Relaxed point defects in Cd4Te6Cl6O13 (P-1)

Each is one defect in a periodic cell, named by the atoms that it adds and removes. Nearby atoms may have rearranged, and its site needn't be the most stable one. Unless it was free, the lattice is the bulk crystal's, which may come from another functional.

One interstitial As atom (AsCd16Cl24O52Te24, charge -3), loosely relaxed in r2SCAN+rVV10:
117
Lattice="-7.8718 -9.8497 -0.0173 -7.9127 9.8877 0.0125 -3.7975 -3.5184 -12.9636" pbc="T T T"
O -15.029 0.367 -12.551
O -7.126 0.39 -12.557
O -10.332 -8.851 -12.543
Cd -10.731 -1.955 -12.469
Cd -6.834 -1.992 -12.503
Cd -14.734 -1.948 -12.5
Cd -10.803 -11.834 -12.409
O -10.382 0.902 -12.448
O -6.804 -4.253 -12.166
O -18.517 -4.222 -12.245
O -10.683 -4.221 -12.234
O -14.721 -4.29 -12.084
O -12.022 3.489 -11.721
Te -8.526 -8.166 -11.633
Te -12.894 -8.107 -11.636
O -12.091 -6.389 -11.621
O -9.211 -6.236 -11.512
Te -8.477 1.727 -11.547
Te -12.887 1.768 -11.533
O -14.566 -7.19 -11.287
O -6.646 -7.239 -11.33
O -8.776 -1.527 -11.292
O -4.943 -1.477 -11.256
O -16.769 -1.432 -11.319
O -12.752 -1.394 -11.341
O -9.183 3.613 -11.324
Te -10.574 -5.145 -10.611
Te -10.668 4.714 -10.6
Te -6.801 -4.757 -10.28
Te -14.717 -4.566 -10.234
O -4.875 -4.115 -10.132
O -12.801 -3.979 -10.066
O -10.811 -12.506 -10.031
O -8.86 -4.098 -10.039
O -16.736 -3.988 -10.017
O -10.794 -2.606 -10.033
O -14.783 -2.617 -9.923
O -6.876 -2.818 -9.827
Te -16.862 -2.056 -9.572
Te -12.643 -2.073 -9.609
Te -4.822 -2.204 -9.543
Te -8.907 -2.145 -9.541
Cl -10.992 -9.717 -9.187
Cl -10.541 0.178 -9.194
Cl -6.841 0.199 -9.168
Cl -14.763 0.247 -9.147
Cl -12.281 2.834 -8.763
Cl -9.391 -6.971 -8.595
Cl -12.913 -6.711 -8.042
Cl -8.748 3.182 -7.999
As -6.812 -5.521 -7.429
Cd -14.813 1.85 -7.082
Cd -10.784 -8.307 -6.993
Cd -6.896 1.438 -6.953
Cd -10.872 1.602 -7.043
Cl -14.72 -3.591 -6.938
Cl -10.915 -3.384 -6.923
Cl -10.656 6.502 -6.865
Cl -7.058 -2.231 -6.572
Cd -4.922 -4.616 -6.067
Cd -8.647 -4.389 -6.111
Cl -8.745 -9.568 -5.97
Cd -12.726 -5.036 -6.013
Cl -12.891 0.362 -5.99
Cd -8.837 4.844 -5.982
Cl -4.833 0.246 -5.896
Cl -8.976 0.402 -5.826
Cl -10.789 -6.539 -5.057
Cl -10.908 3.379 -5.092
Cl -6.833 3.222 -4.938
Cl -6.836 -6.477 -4.062
Cl -12.775 -3.754 -3.788
Cl -4.768 -3.711 -3.714
Cl -8.795 5.891 -3.673
Cl -8.962 -3.856 -3.648
Te -10.608 -1.473 -3.407
Te -6.868 -1.467 -3.357
Te -2.72 -1.455 -3.422
Te -14.763 -1.423 -3.381
O -12.681 -0.847 -3.096
O -8.746 -0.964 -2.966
O -4.773 -0.872 -3.043
O -10.698 0.479 -2.978
O -2.809 0.472 -2.97
O -8.763 8.871 -2.953
O -6.771 0.466 -2.921
O -14.674 0.477 -2.83
Te -4.848 1.082 -2.757
Te -12.749 1.103 -2.743
Te -8.883 -8.206 -2.403
Te -8.967 1.585 -2.429
O -10.377 -7.142 -1.689
O -14.663 -2.134 -1.667
O -2.825 -2.112 -1.689
O -10.39 2.675 -1.668
O -12.865 3.602 -1.669
O -5.017 3.63 -1.705
O -6.775 -2.125 -1.618
O -10.744 -2.043 -1.644
Te -6.632 -5.378 -1.542
Te -11.102 -5.266 -1.439
O -7.499 2.818 -1.397
Te -6.692 4.545 -1.37
Te -11.062 4.593 -1.387
O -7.575 -7.032 -1.229
O -12.704 0.78 -0.903
O -4.869 0.81 -0.91
O -8.906 0.702 -0.794
O -1.028 0.703 -0.778
O -9.207 -4.489 -0.554
O -4.472 -3.972 -0.474
Cd -12.73 -1.559 -0.475
Cd -8.781 -1.573 -0.51
Cd -4.786 -1.558 -0.498
O -9.166 5.26 -0.488
Cd -8.854 8.335 -0.511
O -12.464 -3.948 -0.432

One interstitial As atom (AsCd16Cl24O52Te24, charge -1), loosely relaxed in r2SCAN+rVV10:
117
Lattice="-7.8718 -9.8497 -0.0173 -7.9127 9.8877 0.0125 -3.7975 -3.5184 -12.9636" pbc="T T T"
O -15.03 0.392 -12.553
Cd -10.745 -11.807 -12.493
O -10.398 -8.961 -12.473
Cd -14.74 -1.956 -12.505
Cd -10.788 -1.965 -12.478
Cd -6.847 -1.978 -12.516
O -7.098 0.419 -12.532
O -10.437 0.953 -12.446
O -10.694 -4.254 -12.181
O -18.563 -4.222 -12.193
O -14.72 -4.297 -12.082
O -6.808 -4.287 -12.131
Te -8.472 -8.171 -11.563
Te -12.927 -8.099 -11.589
O -12.083 -6.374 -11.553
Te -12.913 1.766 -11.561
O -12.099 3.502 -11.573
Te -8.5 1.736 -11.543
O -9.203 -6.267 -11.362
O -8.862 -1.423 -11.366
O -4.87 -1.361 -11.362
O -6.693 -7.22 -11.341
O -14.592 -7.141 -11.315
O -16.725 -1.431 -11.329
O -12.79 -1.388 -11.331
O -9.215 3.627 -11.305
Te -10.605 -5.164 -10.565
Te -10.657 4.734 -10.548
Te -14.708 -4.584 -10.236
Te -6.801 -4.614 -10.231
O -12.784 -3.986 -10.075
O -8.854 -4.002 -10.07
O -4.877 -3.98 -10.145
O -10.796 -12.402 -10.039
O -16.76 -3.984 -10.019
O -6.882 -2.614 -10.038
O -10.813 -2.541 -10.024
O -14.781 -2.644 -9.913
Te -12.672 -2.067 -9.601
Te -8.934 -2.056 -9.623
Te -4.799 -2.065 -9.642
Te -16.845 -2.04 -9.579
Cl -10.82 -9.458 -9.304
Cl -10.692 0.406 -9.284
Cl -14.734 0.218 -9.176
Cl -6.838 0.32 -9.199
Cl -12.765 2.96 -8.153
Cl -8.779 -6.921 -8.107
Cl -12.761 -6.682 -8.034
Cl -8.797 3.187 -7.972
As -6.822 -4.246 -7.305
Cd -10.679 -8.366 -7.021
Cd -10.847 1.523 -7.015
Cd -6.846 1.545 -6.977
Cl -14.713 -3.551 -6.945
Cl -10.844 -3.517 -6.947
Cd -14.732 1.453 -6.931
Cl -10.669 6.361 -6.921
Cl -6.888 -2.072 -6.759
Cl -8.815 -9.888 -6.021
Cd -12.749 -4.986 -6.028
Cd -8.868 -5.002 -5.967
Cd -4.762 -5.002 -5.984
Cl -12.725 0.021 -6.025
Cd -8.793 4.876 -5.982
Cl -8.878 0.35 -5.855
Cl -4.803 0.31 -5.907
Cl -10.741 -6.616 -5.037
Cl -10.866 3.258 -5.017
Cl -6.79 -6.906 -4.872
Cl -6.804 3.248 -4.948
Cl -12.741 -3.797 -3.773
Cl -4.854 -3.787 -3.725
Cl -8.837 5.841 -3.65
Cl -8.813 -3.991 -3.621
Te -10.634 -1.491 -3.368
Te -2.749 -1.503 -3.38
Te -14.807 -1.487 -3.336
Te -6.895 -1.494 -3.328
O -4.803 -0.896 -3.06
O -12.697 -0.897 -3.042
O -8.766 -1.019 -2.92
O -6.8 0.44 -2.888
O -2.824 0.439 -2.944
O -10.72 0.454 -2.948
O -8.794 8.818 -2.897
O -14.702 0.428 -2.846
Te -12.781 1.05 -2.734
Te -4.871 1.048 -2.733
Te -8.919 -8.228 -2.427
Te -8.96 1.601 -2.413
O -10.375 -7.148 -1.674
O -10.404 2.693 -1.661
O -12.894 3.619 -1.705
O -5.005 3.619 -1.657
O -14.693 -2.165 -1.61
O -10.756 -2.091 -1.615
O -6.779 -2.147 -1.591
O -2.873 -2.136 -1.639
O -7.486 -7.029 -1.44
Te -11.096 -5.262 -1.42
Te -6.629 -5.301 -1.396
O -7.506 2.823 -1.408
Te -11.112 4.582 -1.411
Te -6.681 4.559 -1.372
O -12.756 0.779 -0.884
O -4.873 0.762 -0.889
O -8.91 0.71 -0.783
O -0.996 0.719 -0.789
O -9.16 -4.483 -0.513
Cd -12.747 -1.572 -0.453
Cd -8.807 -1.588 -0.481
O -9.171 5.317 -0.489
Cd -8.88 8.329 -0.452
O -12.497 -3.954 -0.432
O -4.612 -4.008 -0.443
Cd -4.813 -1.586 -0.438

One interstitial As atom (AsCd16Cl24O52Te24, charge +1), loosely relaxed in r2SCAN+rVV10:
117
Lattice="-7.8718 -9.8497 -0.0173 -7.9127 9.8877 0.0125 -3.7975 -3.5184 -12.9636" pbc="T T T"
O -14.983 0.424 -12.551
O -7.048 0.41 -12.551
Cd -10.765 -11.8 -12.462
O -10.412 -8.917 -12.451
Cd -14.712 -1.952 -12.537
Cd -6.787 -1.975 -12.486
Cd -10.73 -1.94 -12.466
O -10.351 0.921 -12.466
O -18.518 -4.2 -12.25
O -10.634 -4.233 -12.178
O -14.649 -4.312 -12.117
O -6.659 -4.283 -11.927
O -12.018 3.472 -11.655
Te -12.837 -8.106 -11.618
Te -8.418 -8.13 -11.571
O -12.003 -6.367 -11.573
Te -8.394 1.696 -11.577
Te -12.886 1.766 -11.603
O -6.649 -7.169 -11.353
O -16.724 -1.448 -11.365
O -12.759 -1.367 -11.357
O -9.086 3.649 -11.386
O -14.505 -7.17 -11.3
O -9.099 -6.195 -11.293
O -8.75 -1.425 -11.321
O -4.897 -1.5 -11.245
Te -10.522 4.684 -10.656
Te -10.611 -5.165 -10.575
Te -14.656 -4.585 -10.271
Te -6.893 -4.575 -10.106
O -16.736 -3.989 -10.051
O -12.73 -3.968 -10.101
O -10.802 -12.375 -10.003
O -8.814 -3.943 -9.992
O -14.748 -2.645 -9.96
O -10.771 -2.469 -10.041
O -6.788 -2.652 -9.779
Te -16.813 -2.035 -9.606
Te -12.657 -2.046 -9.628
Te -8.93 -1.97 -9.562
Te -4.74 -1.954 -9.452
Cl -10.734 -9.4 -9.283
O -4.817 -4.045 -9.329
Cl -10.664 0.469 -9.286
Cl -14.811 0.229 -9.194
Cl -6.806 0.264 -9.186
Cl -12.978 2.852 -8.419
Cl -12.766 -6.719 -8.024
Cl -8.719 3.176 -7.993
Cl -8.848 -6.669 -7.942
As -11.842 4.967 -7.793
Cd -10.827 -8.372 -6.969
Cl -14.774 -3.553 -6.972
Cl -10.991 -3.542 -7.002
Cd -14.856 1.476 -6.961
Cd -10.744 1.461 -6.976
Cd -6.848 1.519 -6.96
Cl -7.448 -3.184 -6.772
Cl -10.554 6.89 -6.774
Cl -12.796 0.181 -6.054
Cl -8.874 -9.75 -5.955
Cd -12.872 -5.015 -6
Cd -9.131 -4.978 -5.956
Cl -8.812 0.129 -5.968
Cl -4.907 0.07 -5.998
Cd -8.838 4.892 -5.995
Cd -5.583 -4.63 -5.855
Cl -10.903 3.35 -5.251
Cl -10.906 -6.674 -4.972
Cl -6.935 -6.653 -5.004
Cl -6.847 3.202 -4.935
Cl -12.724 -3.784 -3.78
Cl -4.829 -3.762 -3.686
Cl -8.839 5.835 -3.659
Cl -8.814 -4.027 -3.636
Te -14.743 -1.455 -3.386
Te -10.589 -1.468 -3.436
Te -6.856 -1.452 -3.335
Te -2.697 -1.496 -3.339
O -12.652 -0.865 -3.131
O -8.732 -0.992 -2.963
O -4.772 -0.886 -3.017
O -10.679 0.484 -3.038
O -2.783 0.446 -2.936
O -14.654 0.463 -2.901
O -8.741 8.817 -2.891
O -6.764 0.46 -2.835
Te -12.72 1.077 -2.776
Te -4.819 1.053 -2.686
Te -8.89 -8.22 -2.409
Te -8.91 1.612 -2.435
O -10.348 -7.161 -1.659
O -14.603 -2.146 -1.666
O -10.717 -2.073 -1.686
O -10.378 2.72 -1.708
O -12.875 3.626 -1.67
O -4.958 3.614 -1.684
O -6.777 -2.139 -1.608
O -2.828 -2.076 -1.574
Te -11.06 -5.258 -1.457
O -7.47 -7.022 -1.407
Te -6.61 -5.29 -1.377
O -7.458 2.807 -1.407
Te -6.64 4.544 -1.388
Te -11.075 4.577 -1.425
O -12.67 0.769 -0.937
O -8.906 0.723 -0.804
O -4.792 0.744 -0.839
O -0.979 0.716 -0.77
O -9.12 -4.456 -0.532
O -12.4 -3.962 -0.455
Cd -12.661 -1.565 -0.538
Cd -8.793 -1.572 -0.517
O -9.131 5.29 -0.531
Cd -8.756 8.302 -0.509
O -4.611 -3.977 -0.439
Cd -4.809 -1.595 -0.442

One interstitial As atom (AsCd16Cl24O52Te24, charge +3), loosely relaxed in r2SCAN+rVV10:
117
Lattice="-7.8718 -9.8497 -0.0173 -7.9127 9.8877 0.0125 -3.7975 -3.5184 -12.9636" pbc="T T T"
O -15.434 0.06 -12.756
O -7.057 0.46 -12.633
Cd -11.258 -11.968 -12.463
O -10.539 -8.535 -12.536
Cd -14.312 -2.103 -12.468
Cd -10.699 -1.875 -12.487
Cd -6.919 -1.909 -12.514
O -10.66 0.986 -12.439
O -18.462 -4.223 -12.201
O -10.66 -4.143 -12.16
O -6.74 -4.253 -12.061
O -14.696 -4.309 -12.028
O -12.068 3.491 -11.662
Te -12.719 -8.003 -11.607
Te -8.487 -7.858 -11.459
O -12.066 -6.243 -11.469
Te -8.34 1.743 -11.539
Te -12.813 1.756 -11.465
O -14.513 -7.137 -11.41
O -16.353 -1.692 -11.36
O -9.093 -6.068 -11.321
O -8.813 -1.362 -11.279
O -5.021 -1.272 -11.252
O -9.103 3.64 -11.283
O -12.664 -1.337 -11.21
O -14.546 2.636 -11.127
Te -10.556 4.699 -10.562
Te -10.608 -4.886 -10.456
O -10.736 -12.189 -10.186
Te -14.64 -4.629 -10.186
Te -6.725 -4.516 -10.203
O -12.712 -3.969 -10.087
O -4.801 -3.882 -10.076
O -8.768 -3.914 -10.016
O -16.745 -4.018 -9.92
O -10.746 -2.604 -9.925
O -6.824 -2.583 -9.844
O -14.696 -2.727 -9.736
Te -16.76 -2.074 -9.579
Te -12.611 -2.06 -9.486
Te -8.856 -1.978 -9.521
Te -4.734 -1.977 -9.543
Cl -10.737 -9.3 -9.397
Cl -14.674 0.19 -9.158
Cl -6.838 0.34 -9.199
Cl -10.753 0.362 -9.206
Cl -8.749 -6.73 -8.067
Cl -12.775 -6.694 -8.011
Cl -12.738 3.102 -8.033
Cl -8.782 3.152 -7.956
Cd -10.782 -8.378 -7.038
Cl -6.822 -3.616 -6.957
Cd -14.756 1.526 -6.991
Cl -10.771 6.289 -7.034
Cl -10.769 -3.595 -6.93
Cd -10.722 1.519 -6.942
Cd -6.841 1.518 -6.915
Cl -14.702 -3.558 -6.826
Cl -8.819 -9.782 -6.07
Cd -8.785 -5.047 -6.071
Cd -4.835 -5.019 -6.054
Cd -12.737 -5.015 -5.971
Cl -8.798 0.081 -5.959
Cl -4.866 0.078 -6.035
Cd -8.819 4.9 -5.97
Cl -12.74 0.186 -5.845
Cl -10.783 -6.671 -5.061
Cl -6.812 -6.659 -5.013
Cl -10.795 3.263 -5.012
Cl -6.831 3.229 -4.914
Cl -4.858 -3.809 -3.796
Cl -8.931 -4.049 -3.713
Cl -12.762 -3.78 -3.695
Cl -8.889 5.924 -3.62
Te -6.872 -1.498 -3.368
Te -2.733 -1.49 -3.44
Te -10.598 -1.502 -3.341
Te -14.802 -1.35 -3.33
O -4.797 -0.897 -3.06
O -10.672 0.482 -3.05
O -2.859 0.468 -3.038
Te -12.671 1.116 -3.017
O -8.788 8.959 -2.963
O -8.745 -1.117 -2.886
O -12.667 -0.821 -2.901
O -6.814 0.414 -2.9
O -14.624 0.581 -2.86
Te -4.898 1.054 -2.77
Te -9.099 -8.142 -2.516
Te -8.914 1.711 -2.482
O -10.647 -7.178 -1.839
O -10.335 2.804 -1.777
O -5.247 -6.19 -1.724
O -2.84 -2.092 -1.68
O -5.129 3.658 -1.655
O -6.739 -2.18 -1.622
O -14.729 -2.042 -1.601
O -10.745 -2.04 -1.565
Te -11.283 -5.269 -1.53
Te -11.164 4.664 -1.453
O -7.946 -6.726 -1.406
Te -7.189 -4.973 -1.442
O -7.528 2.861 -1.441
Te -6.799 4.636 -1.352
O -12.513 1.169 -1.013
O -8.855 0.76 -0.858
O -4.886 0.79 -0.908
O -1.195 0.776 -0.862
O -8.974 -4.282 -0.581
Cd -12.718 -1.591 -0.468
Cd -8.738 -1.539 -0.484
Cd -4.799 -1.519 -0.486
Cd -8.886 8.335 -0.507
O -12.583 -3.977 -0.445
O -9.455 5.136 -0.365
O -4.382 -3.904 -0.34
As -13.197 2.655 -0.173

One interstitial As atom (AsCd16Cl24O52Te24, charge +5), loosely relaxed in r2SCAN+rVV10:
117
Lattice="-7.8718 -9.8497 -0.0173 -7.9127 9.8877 0.0125 -3.7975 -3.5184 -12.9636" pbc="T T T"
O -10.279 -9.649 -12.667
Cd -10.669 -1.898 -12.574
O -15.225 0.096 -12.627
O -7.094 0.47 -12.575
Cd -14.228 -2.103 -12.533
Cd -6.952 -1.919 -12.525
Cd -11.271 -11.974 -12.431
O -10.706 1.021 -12.429
O -18.538 -4.214 -12.177
O -14.801 -4.236 -12.113
O -6.765 -4.233 -12.051
O -10.686 -4.148 -12.139
O -16.803 -1.615 -11.569
O -11.953 3.477 -11.622
O -14.562 -7.084 -11.468
O -12.026 -6.342 -11.517
Te -12.634 1.711 -11.473
Te -8.423 1.784 -11.533
Te -12.861 -8.011 -11.405
Te -8.28 -7.743 -11.292
O -9.032 -6.007 -11.265
O -8.874 -1.359 -11.275
O -12.592 -1.267 -11.279
O -5.07 -1.278 -11.247
O -9.107 3.699 -11.246
O -14.399 2.745 -11.112
Te -10.612 4.722 -10.534
Te -10.627 -4.809 -10.407
Te -14.755 -4.481 -10.25
Te -6.78 -4.508 -10.189
O -12.797 -3.897 -10.159
O -10.843 -12.224 -10.084
O -16.792 -3.863 -9.975
O -8.824 -3.877 -9.977
O -4.876 -3.875 -10.024
O -14.774 -2.522 -10.042
O -10.802 -2.631 -9.851
O -6.888 -2.562 -9.831
Te -16.914 -1.932 -9.654
Te -12.677 -1.996 -9.556
Te -4.864 -1.96 -9.513
Te -8.919 -1.933 -9.505
Cl -10.68 -9.304 -9.44
Cl -14.672 0.274 -9.211
Cl -10.769 0.369 -9.181
Cl -6.873 0.388 -9.212
Cl -12.729 -6.703 -8.054
Cl -8.732 -6.741 -8.09
Cl -12.695 3.1 -8.006
Cl -8.763 3.184 -7.979
Cd -10.758 -8.371 -7.045
Cl -14.627 -3.567 -7.042
Cd -14.732 1.516 -6.985
Cl -10.716 6.358 -6.981
Cl -6.797 -3.612 -6.904
Cd -6.824 1.548 -6.895
Cd -10.685 1.578 -6.914
Cl -10.643 -3.566 -6.788
Cl -8.801 -9.806 -6.136
Cd -4.765 -4.99 -6.057
Cd -8.72 -5.092 -6.027
Cd -12.684 -4.983 -6.011
Cl -8.789 0.124 -5.953
Cl -4.843 0.106 -6.038
Cd -8.757 4.943 -6.025
Cl -12.71 0.214 -5.732
Cl -10.738 -6.66 -5.054
Cl -6.76 -6.673 -5.046
Cl -10.757 3.298 -4.973
Cl -6.787 3.299 -4.952
Cl -4.859 -3.861 -3.734
Cl -12.74 -3.806 -3.681
Cl -8.827 5.949 -3.653
Cl -8.723 -4.259 -3.46
Te -2.81 -1.551 -3.435
Te -6.917 -1.533 -3.372
Te -14.872 -1.413 -3.349
Te -10.669 -1.439 -3.272
O -4.853 -0.937 -3.058
O -6.858 0.398 -2.961
O -2.931 0.402 -2.976
O -14.72 0.554 -3.016
Te -12.811 1.141 -3.038
O -8.851 8.951 -3.018
O -8.789 -1.16 -2.899
O -10.734 0.525 -2.92
O -12.735 -0.785 -2.782
Te -4.953 1.021 -2.789
Te -9.119 -8.273 -2.612
Te -8.915 1.755 -2.51
O -10.578 -7.186 -1.786
O -7.72 -6.891 -1.805
O -2.87 -2.157 -1.669
O -10.286 2.849 -1.706
O -12.858 3.719 -1.721
O -6.779 -2.187 -1.617
O -14.811 -2.043 -1.596
O -5.113 3.625 -1.62
Te -11.262 -5.337 -1.492
Te -7.182 -5.147 -1.483
O -10.753 -2.069 -1.52
O -7.509 2.907 -1.494
Te -6.751 4.675 -1.378
Te -11.033 4.769 -1.444
O -8.785 0.769 -0.908
O -4.945 0.773 -0.919
O -1.14 0.759 -0.902
O -12.901 1.283 -0.944
Cd -12.786 -1.6 -0.468
Cd -8.726 -1.547 -0.484
Cd -4.845 -1.546 -0.479
Cd -8.928 8.337 -0.473
O -8.784 -4.675 -0.389
O -12.683 -3.991 -0.442
O -9.345 5.241 -0.355
O -4.403 -3.958 -0.246
As -12.949 2.869 -0.151

One interstitial As atom (AsCd16Cl24O52Te24, charge -2, atomic moments summing to 0.6 μB), loosely relaxed in r2SCAN+rVV10:
117
Lattice="-7.8718 -9.8497 -0.0173 -7.9127 9.8877 0.0125 -3.7975 -3.5184 -12.9636" pbc="T T T"
O -7.114 0.401 -12.563
O -10.354 -8.83 -12.527
Cd -6.832 -1.984 -12.509
Cd -14.74 -1.934 -12.506
Cd -10.747 -1.943 -12.475
O -15.008 0.415 -12.526
O -10.383 0.923 -12.452
Cd -10.794 -11.842 -12.425
O -18.527 -4.225 -12.242
O -10.682 -4.212 -12.231
O -14.716 -4.289 -12.093
O -6.822 -4.309 -12.082
O -12.035 3.506 -11.694
Te -12.892 -8.095 -11.64
Te -8.523 -8.128 -11.615
O -12.081 -6.375 -11.619
Te -8.472 1.726 -11.557
O -9.199 -6.205 -11.489
Te -12.92 1.799 -11.53
O -14.564 -7.174 -11.3
O -6.67 -7.169 -11.292
O -8.778 -1.507 -11.316
O -4.946 -1.465 -11.279
O -16.76 -1.428 -11.332
O -12.772 -1.381 -11.348
O -9.185 3.618 -11.33
Te -10.587 -5.132 -10.608
Te -10.654 4.71 -10.597
Te -6.813 -4.68 -10.241
Te -14.712 -4.571 -10.245
O -4.892 -4.079 -10.081
O -12.797 -3.973 -10.078
O -10.804 -2.57 -10.053
O -10.811 -12.479 -10.046
O -8.866 -4.056 -10.019
O -16.742 -3.986 -10.032
O -14.785 -2.624 -9.926
O -6.885 -2.762 -9.809
Te -16.857 -2.053 -9.587
Te -12.659 -2.065 -9.621
Te -8.933 -2.088 -9.557
Te -4.802 -2.147 -9.552
Cl -10.571 0.242 -9.257
Cl -10.972 -9.667 -9.234
Cl -14.769 0.227 -9.208
Cl -6.84 0.213 -9.176
Cl -12.364 2.872 -8.702
Cl -9.321 -6.944 -8.567
Cl -12.896 -6.7 -8.055
Cl -8.751 3.19 -8.007
Cd -10.848 1.599 -7.07
Cd -10.799 -8.294 -7.023
As -6.841 -5.823 -6.955
Cl -10.934 -3.372 -6.965
Cd -14.817 1.539 -7.035
Cd -6.889 1.461 -6.968
Cl -14.715 -3.59 -6.94
Cl -10.645 6.494 -6.901
Cl -6.977 -2.4 -6.641
Cd -8.73 -4.324 -6.154
Cd -4.815 -4.605 -6.103
Cl -8.834 -9.719 -6.009
Cd -12.735 -5.049 -6.006
Cl -12.808 0.229 -6.018
Cd -8.806 4.832 -5.976
Cl -4.849 0.231 -5.926
Cl -8.946 0.327 -5.892
Cl -10.77 -6.542 -5.085
Cl -10.894 3.355 -5.11
Cl -6.831 3.213 -4.939
Cl -6.837 -6.5 -4.069
Cl -12.76 -3.755 -3.8
Cl -8.943 -3.841 -3.673
Cl -4.786 -3.716 -3.729
Cl -8.809 5.882 -3.673
Te -10.608 -1.457 -3.411
Te -2.721 -1.467 -3.409
Te -14.756 -1.432 -3.386
Te -6.875 -1.445 -3.367
O -4.775 -0.87 -3.053
O -12.68 -0.846 -3.09
O -8.748 -0.941 -2.972
O -10.704 0.493 -2.975
O -2.802 0.47 -2.992
O -6.766 0.477 -2.894
O -8.759 8.855 -2.948
O -14.677 0.468 -2.836
Te -4.837 1.081 -2.751
Te -12.755 1.104 -2.738
Te -8.9 -8.222 -2.402
Te -8.969 1.602 -2.422
O -10.38 -7.145 -1.694
O -14.648 -2.146 -1.673
O -2.829 -2.08 -1.658
O -10.737 -2.044 -1.653
O -5.011 3.631 -1.703
O -6.786 -2.126 -1.638
O -10.389 2.696 -1.649
O -12.87 3.611 -1.637
Te -6.642 -5.372 -1.509
Te -11.094 -5.258 -1.446
O -7.501 2.83 -1.392
Te -11.07 4.611 -1.381
Te -6.681 4.554 -1.374
O -7.565 -7.043 -1.234
O -12.716 0.783 -0.898
O -4.829 0.79 -0.904
O -8.909 0.712 -0.793
O -1.058 0.685 -0.774
O -9.199 -4.477 -0.56
O -4.488 -3.952 -0.464
Cd -12.718 -1.559 -0.481
Cd -8.786 -1.565 -0.515
Cd -4.814 -1.565 -0.507
O -9.187 5.321 -0.482
Cd -8.804 8.303 -0.535
O -12.459 -3.944 -0.442

One interstitial As atom (AsCd16Cl24O52Te24, atomic moments summing to 0.6 μB), loosely relaxed in r2SCAN+rVV10:
117
Lattice="-7.8718 -9.8497 -0.0173 -7.9127 9.8877 0.0125 -3.7975 -3.5184 -12.9636" pbc="T T T"
Cd -10.746 -11.816 -12.505
O -10.397 -8.947 -12.478
Cd -10.781 -1.966 -12.478
Cd -6.844 -1.956 -12.522
Cd -14.743 -1.947 -12.516
O -15.013 0.426 -12.543
O -7.084 0.429 -12.534
O -10.429 0.963 -12.446
O -10.686 -4.256 -12.188
O -18.566 -4.227 -12.199
O -14.719 -4.298 -12.097
O -6.816 -4.298 -12.1
Te -8.473 -8.156 -11.564
Te -12.927 -8.103 -11.601
O -12.076 -6.377 -11.562
Te -12.923 1.778 -11.566
O -12.1 3.51 -11.567
Te -8.494 1.738 -11.545
O -8.824 -1.447 -11.355
O -4.904 -1.402 -11.352
O -6.695 -7.184 -11.311
O -14.585 -7.141 -11.306
O -9.187 -6.249 -11.345
O -16.726 -1.42 -11.344
O -12.798 -1.369 -11.344
O -9.205 3.628 -11.315
Te -10.623 -5.17 -10.572
Te -10.644 4.727 -10.555
Te -14.706 -4.582 -10.251
Te -6.815 -4.605 -10.253
O -10.794 -12.406 -10.061
O -12.784 -3.975 -10.095
O -4.889 -4.004 -10.089
O -10.82 -2.519 -10.053
O -16.755 -3.979 -10.038
O -8.863 -4.005 -10.03
O -6.886 -2.664 -9.898
O -14.782 -2.636 -9.93
Te -12.684 -2.055 -9.618
Te -8.961 -2.051 -9.607
Te -4.778 -2.074 -9.624
Te -16.838 -2.036 -9.597
Cl -10.822 -9.467 -9.315
Cl -10.7 0.417 -9.3
Cl -14.738 0.249 -9.175
Cl -6.837 0.282 -9.187
Cl -8.845 -6.893 -8.058
Cl -12.722 3 -8.094
Cl -12.769 -6.691 -8.033
Cl -8.79 3.183 -7.975
As -6.834 -4.277 -7.055
Cd -10.726 -8.412 -7.018
Cl -14.719 -3.537 -6.96
Cl -10.893 -3.523 -6.981
Cd -10.813 1.485 -7.016
Cd -6.844 1.554 -6.992
Cd -14.739 1.446 -6.93
Cl -10.626 6.365 -6.946
Cl -6.911 -2.108 -6.735
Cl -8.82 -9.867 -6.014
Cd -9.073 -5.068 -5.99
Cd -4.57 -5.052 -6.012
Cd -12.804 -4.999 -6.021
Cl -12.73 0.044 -6.021
Cd -8.748 4.861 -5.972
Cl -8.851 0.314 -5.866
Cl -4.836 0.263 -5.91
Cl -6.792 -6.8 -4.955
Cl -10.841 -6.671 -5.005
Cl -10.777 3.205 -4.991
Cl -6.812 3.227 -4.935
Cl -12.739 -3.791 -3.784
Cl -4.855 -3.799 -3.791
Cl -8.811 -3.997 -3.689
Cl -8.836 5.854 -3.656
Te -14.796 -1.475 -3.362
Te -10.636 -1.48 -3.379
Te -2.742 -1.503 -3.375
Te -6.9 -1.48 -3.326
O -12.695 -0.885 -3.055
O -4.801 -0.901 -3.04
O -2.821 0.442 -2.95
O -8.768 -1.021 -2.92
O -14.699 0.446 -2.889
O -6.799 0.441 -2.857
O -10.72 0.463 -2.942
O -8.786 8.824 -2.91
Te -4.866 1.045 -2.719
Te -12.776 1.061 -2.741
Te -8.926 -8.23 -2.43
Te -8.956 1.614 -2.403
O -10.375 -7.15 -1.671
O -12.888 3.634 -1.698
O -4.998 3.62 -1.653
O -14.676 -2.152 -1.634
O -6.79 -2.167 -1.603
O -10.759 -2.098 -1.634
O -2.862 -2.119 -1.627
O -10.398 2.709 -1.646
O -7.48 -7.031 -1.442
Te -11.092 -5.253 -1.427
Te -6.633 -5.3 -1.402
O -7.502 2.829 -1.398
Te -11.108 4.599 -1.411
Te -6.672 4.562 -1.372
O -12.766 0.786 -0.892
O -4.852 0.755 -0.875
O -8.909 0.714 -0.779
O -1.002 0.709 -0.794
O -9.159 -4.473 -0.525
Cd -12.739 -1.569 -0.469
Cd -8.817 -1.585 -0.489
Cd -4.836 -1.595 -0.456
O -9.177 5.354 -0.493
Cd -8.827 8.303 -0.488
O -12.483 -3.951 -0.435
O -4.606 -3.988 -0.44
